Relaxed surfaces of NbGe2F9 (P-3c1)

Miller indices refer to the conventional cell with roughly a = 5.4 Å, c = 14.4 Å. A slab's termination, or an adsorbate's site, needn't be the most stable one. Unless it was free, the lattice is the bulk crystal's, which may come from another functional.

A (10-10) slab (54 F, 12 Ge and 6 Nb atoms), relaxed in r2SCAN+rVV10 with the first 24 atoms held:
72
Lattice="5.4062 0 0 0 14.4359 0 0 0 28.2666" pbc="T T F"
F 1.19 3.609 12.072
F 4.216 10.827 12.072
Ge 2.703 4.759 12.573
F 5.082 6.098 12.63
Ge 2.703 11.977 12.573
F 0.325 13.316 12.63
F 4.266 1.12 13.1
F 1.14 8.338 13.1
F 1.464 1.12 13.663
F 3.942 8.338 13.663
Nb 0 0 14.133
F 3.026 3.609 14.133
Nb 0 7.218 14.133
F 2.38 10.827 14.133
F 1.464 6.098 14.604
F 3.942 13.316 14.604
F 4.266 6.098 15.166
F 1.14 13.316 15.166
F 5.082 1.12 15.637
F 0.325 8.338 15.637
Ge 2.703 2.459 15.694
Ge 2.703 9.677 15.694
F 1.19 3.609 16.195
F 4.216 10.827 16.195
F 2 0.698 7.61
F 3.407 7.916 7.61
F 1.855 5.729 7.693
F 3.551 12.947 7.693
Ge 4.436 4.146 8.07
Ge 0.97 11.364 8.07
F 4.549 0.839 8.746
F 0.857 8.057 8.746
F 3.138 3.308 8.921
Nb 2.413 7.048 8.926
F 2.268 10.526 8.921
Nb 2.993 14.266 8.926
F 4.072 5.808 9.087
F 1.334 13.026 9.087
F 0.228 3.679 9.563
F 5.178 10.897 9.563
F 2.203 0.901 10.274
F 1.741 5.964 10.334
F 3.203 8.119 10.274
F 3.665 13.182 10.334
Ge 0.007 2.465 11.035
Ge 5.4 9.683 11.035
F 3.917 3.589 11.63
F 1.489 10.807 11.63
F 3.917 3.629 16.636
F 1.489 10.847 16.636
Ge 0.007 4.753 17.231
Ge 5.4 11.971 17.231
F 1.741 1.254 17.932
F 3.665 8.472 17.932
F 2.203 6.317 17.993
F 3.203 13.535 17.993
F 0.228 3.539 18.704
F 5.178 10.757 18.704
F 4.072 1.41 19.18
F 1.334 8.628 19.18
Nb 2.413 0.17 19.34
F 3.138 3.91 19.345
Nb 2.993 7.388 19.34
F 2.268 11.128 19.345
F 4.549 6.379 19.521
F 0.857 13.597 19.521
Ge 4.436 3.072 20.196
Ge 0.97 10.29 20.196
F 1.855 1.489 20.574
F 3.551 8.707 20.574
F 2 6.52 20.657
F 3.407 13.737 20.657

A (01-12) slab (54 F, 12 Ge and 6 Nb atoms), relaxed in r2SCAN+rVV10 with the first 26 atoms held:
72
Lattice="5.4062 0 0 0 17.2069 0 0 0 26.5638" pbc="T T F"
F 0.323 5.576 11.318
F 2.38 14.179 11.318
F 1.563 2.925 11.806
F 1.14 11.529 11.806
F 4.168 3.232 12.278
F 3.942 11.835 12.278
F 3.028 0.79 12.63
F 5.082 9.393 12.63
F 3.893 6.697 13.047
F 4.216 15.301 13.047
Nb 2.703 2.548 13.282
Ge 0 5.46 13.253
Ge 2.703 8.239 13.311
Nb 0 11.151 13.282
Ge 2.703 14.064 13.253
Ge 0 16.842 13.311
F 1.19 7.002 13.516
F 1.513 15.605 13.516
F 2.378 4.306 13.934
F 0.325 12.909 13.934
F 1.239 1.864 14.286
F 1.464 10.468 14.286
F 3.843 2.17 14.758
F 4.266 10.774 14.758
F 3.026 8.124 15.246
F 5.083 16.727 15.246
F 5.099 16.235 7.505
F 3.043 3.417 7.613
F 4.26 9.586 8.092
F 2.253 16.982 8.095
F 3.689 6.795 8.398
F 1.763 8.666 8.357
F 0.261 1.514 8.754
Nb 0.599 16.913 8.981
F 2.11 12.455 9.249
F 1.122 14.868 9.157
Ge 3.341 2.982 9.279
F 5.015 4.105 9.312
Nb 3.38 8.425 9.296
Ge 0.75 5.636 9.42
Ge 2.908 14.209 9.443
Ge 0.676 11.177 9.616
F 2.299 4.59 9.843
F 4.946 12.537 9.779
F 4.496 16.51 10.069
F 5.021 8.176 10.227
F 3.012 9.97 10.39
F 1.536 16.965 10.618
F 2.466 7.452 10.706
F 3.87 5.337 15.946
F 2.941 14.851 15.858
F 2.394 12.333 16.173
F 0.385 14.127 16.337
F 0.91 5.792 16.495
F 3.107 0.506 16.72
F 0.46 9.765 16.785
Ge 4.731 11.126 16.948
Ge 2.498 8.094 17.121
Ge 4.656 16.667 17.144
F 0.391 0.991 17.251
Ge 2.065 2.113 17.285
F 3.296 9.848 17.315
Nb 2.026 13.877 17.268
F 4.285 7.434 17.407
Nb 4.807 5.39 17.583
F 5.145 3.582 17.81
F 3.643 13.637 18.207
F 1.717 15.507 18.166
F 3.154 5.321 18.469
F 1.146 12.717 18.472
F 2.363 1.679 18.95
F 0.307 6.067 19.059

A (10-12) slab (54 F, 12 Ge and 6 Nb atoms), relaxed in r2SCAN+rVV10 with the first 26 atoms held:
72
Lattice="5.4062 0 0 0 17.2069 0 0 0 26.5638" pbc="T T F"
F 0.323 0.48 11.318
F 2.38 9.083 11.318
F 2.378 3.386 11.411
F 0.325 11.99 11.411
Ge 2.703 7.269 12.002
Ge 0 15.873 12.002
F 3.843 5.01 13.025
F 4.216 7.962 13.047
F 4.266 13.613 13.025
F 3.893 16.565 13.047
F 4.168 2.312 13.067
F 3.942 10.915 13.067
Nb 2.703 3.508 13.282
Nb 0 12.111 13.282
F 1.563 2.006 13.539
F 1.239 4.704 13.497
F 1.513 7.657 13.516
F 1.14 10.609 13.539
F 1.464 13.307 13.497
F 1.19 16.261 13.516
Ge 0 8.349 14.562
Ge 2.703 16.953 14.562
F 3.028 3.629 15.153
F 5.083 6.535 15.246
F 5.082 12.233 15.153
F 3.026 15.139 15.246
F 4.388 6.44 7.081
F 3.023 14.504 7.274
F 1.536 6.521 7.908
Ge 2.679 1.438 8.106
F 0.072 8.68 8.094
F 3.042 3.15 8.24
Ge 5.327 10.571 8.286
Nb 5.269 6.643 8.699
F 1.029 13.35 8.737
F 1.61 16.034 9.033
F 0.952 1.699 9.073
Nb 2.567 14.408 9.086
F 1.585 10.467 9.219
F 5.125 4.889 9.261
F 3.509 12.69 9.255
F 3.68 7.321 9.492
F 4.169 15.32 9.57
F 3.741 1.175 9.769
F 4.315 10.164 9.86
F 0.679 7.2 10.348
Ge 5.218 2.187 10.554
Ge 2.727 10.944 10.796
F 2.192 14.3 10.965
F 3.214 9.922 15.599
Ge 2.679 13.278 15.767
Ge 0.188 4.828 16.01
F 4.727 17.022 16.216
F 1.091 14.058 16.704
F 1.666 5.84 16.795
F 1.238 8.903 16.994
F 1.726 16.901 17.071
F 0.282 2.127 17.303
F 1.897 11.533 17.309
F 3.821 13.755 17.344
F 4.454 5.316 17.49
F 3.796 8.188 17.53
Nb 2.839 9.815 17.478
F 4.377 10.873 17.827
Nb 0.137 0.372 17.865
F 2.364 3.865 18.323
Ge 0.079 13.651 18.278
Ge 2.727 5.577 18.458
F 5.334 15.542 18.47
F 3.87 0.495 18.655
F 2.384 9.718 19.29
F 1.018 0.575 19.483

A (01-13) slab (72 F, 16 Ge and 8 Nb atoms), relaxed in r2SCAN+rVV10 with the first 51 atoms held:
96
Lattice="5.4062 0 0 -2.7031 20.1414 0 0 0 30.563" pbc="T T F"
F 3.893 10.944 11.629
Ge 2.703 9.381 11.671
F 0.325 4.679 11.971
F 1.563 14.886 12.111
Nb 0 6.53 12.267
F 1.14 18.316 12.423
F -0.325 8.381 12.564
F -1.464 18.708 12.826
F 1.513 2.116 12.906
Ge 2.703 3.679 12.863
F 0.323 12.382 13.106
Ge 0 0.943 13.349
F 4.216 2.506 13.306
F 3.942 6.055 13.386
F -0.325 16.382 13.648
F 1.14 6.447 13.789
Nb 0 18.233 13.945
F 1.563 9.877 14.101
F 0.325 20.084 14.241
F -1.239 10.27 14.504
Ge 2.703 15.382 14.541
F -1.513 13.819 14.583
F 2.38 3.943 14.784
Ge 0 12.646 15.026
F 1.19 14.209 14.984
F 1.464 17.759 15.063
F 3.028 7.944 15.326
F -1.14 18.151 15.466
Nb 2.703 9.795 15.623
F 1.14 1.439 15.779
F 2.378 11.646 15.919
F 3.942 1.831 16.182
Ge 0 6.944 16.219
F 4.216 5.381 16.261
F 3.026 15.647 16.462
Ge 2.703 4.207 16.704
F 1.513 5.771 16.662
F 1.239 9.32 16.741
F 2.378 19.647 17.004
F 3.843 9.712 17.144
Nb 0 1.357 17.301
F -1.14 13.142 17.457
F 0.325 3.208 17.597
F 1.464 13.535 17.86
F 1.19 17.084 17.939
Ge 0 18.647 17.897
F -0.323 7.208 18.139
F -1.513 17.474 18.34
F 1.464 0.882 18.419
Ge 2.703 15.911 18.382
F 0.325 11.209 18.682
F 2.177 2.18 7.367
F 4.336 3.86 7.553
F 1.918 4.83 8.332
Nb 2.931 3.334 8.633
F 4.086 1.62 9.019
Ge 0.362 0.734 9.536
F -1.119 14.813 9.539
F 1.698 15.968 9.485
F 1.494 2.577 9.812
F 1.933 18.96 9.826
F 2.102 13.328 9.922
F 3.75 3.826 10.232
Ge 0.284 18.39 10.396
Nb 2.762 14.957 10.62
F 4.291 6.621 10.746
F -0.221 20.073 10.767
F 1.377 10.423 11.083
F 1.506 7.047 11.199
F 5.208 0.975 11.307
Ge -0.192 12.333 11.282
F -1.882 16.468 11.429
F -1.557 13.708 11.843
F 4.206 1.256 18.741
Nb 0.004 13.045 19.018
F 3.736 4.365 19.12
F -0.344 14.959 19.139
F 1.692 8.488 19.196
F 1.275 4.918 19.639
Ge 2.707 10.091 19.822
F 0.395 18.724 19.759
Ge 0.226 7.538 20.026
F -0.927 9.021 19.998
F -1.47 12.729 20.131
F 1.17 13.129 20.473
F 3.222 6.514 20.639
Nb 2.792 4.675 20.768
F 2.293 2.767 20.874
F 1.288 0.047 21.012
Ge 0.326 1.863 21.299
F 2.189 9.629 21.437
F 3.87 0.292 21.702
F 4.367 4.25 21.715
Ge -0.041 19.124 21.696
F 1.759 4.981 22.284
F 0.78 1.72 22.974
